Relaxed surfaces of La2RuOs3 (R-3m)

Miller indices refer to the conventional cell with roughly a = 5.5 Å, c = 13.4 Å. A slab's termination, or an adsorbate's site, needn't be the most stable one. Unless it was free, the lattice is the bulk crystal's, which may come from another functional.

A (0001) slab (12 La, 18 Os and 6 Ru atoms, net moment 2.2 μB), relaxed in r2SCAN+rVV10:
36
Lattice="5.2712 0 0 0 9.1299 0 0 0 29.8514" pbc="T T F"
Ru 0 0.078 8.324
La 2.636 1.67 8.313
La 0 5.944 8.479
Os 0 1.707 10.099
Os 1.403 8.323 10.117
Os 3.869 8.323 10.117
Os 1.364 3.833 10.173
Os 3.908 3.833 10.173
Os 2.636 6.08 10.236
La 2.636 1.531 11.927
La 0 6.093 11.996
Ru 0 3.037 12.549
Ru 2.636 7.635 12.582
La 0 9.125 13.095
La 2.636 4.585 13.193
Os 2.636 0 14.926
Os 1.311 2.258 14.886
Os 3.96 2.258 14.886
Os 0 4.565 14.926
Os 1.311 6.872 14.966
Os 3.96 6.872 14.966
La 2.636 4.545 16.658
La 0 0.005 16.757
Ru 2.636 1.495 17.27
Ru 0 6.093 17.303
La 0 3.037 17.855
La 2.636 7.598 17.924
Os 2.636 3.05 19.615
Os 1.403 0.806 19.735
Os 3.869 0.806 19.735
Os 1.364 5.297 19.678
Os 3.908 5.297 19.678
Os 0 7.423 19.752
La 0 3.186 21.373
La 2.636 7.46 21.538
Ru 0 9.052 21.527

A (0001) slab (6 La, 9 Os and 3 Ru atoms, net moment 0.7 μB), relaxed in r2SCAN+rVV10 with the first 6 atoms held:
18
Lattice="5.2712 0 0 -2.6356 4.565 0 0 0 29.2587" pbc="T T F"
Ru 0 3.043 12.557
La 0 0 13.15
Os 2.636 0 14.926
Os -1.318 2.282 14.926
Os 1.318 2.282 14.926
La 0 0 16.702
La 2.636 1.522 8.23
Ru 0 0 8.261
Os 0 1.606 10.121
Os -1.245 3.762 10.121
Os 1.245 3.762 10.121
La 2.636 1.522 11.914
Ru 2.636 1.522 17.31
La 0 3.043 17.879
Os 1.306 0.754 19.687
Os 3.965 0.754 19.687
Os 2.636 3.057 19.687
La 0 3.043 21.348
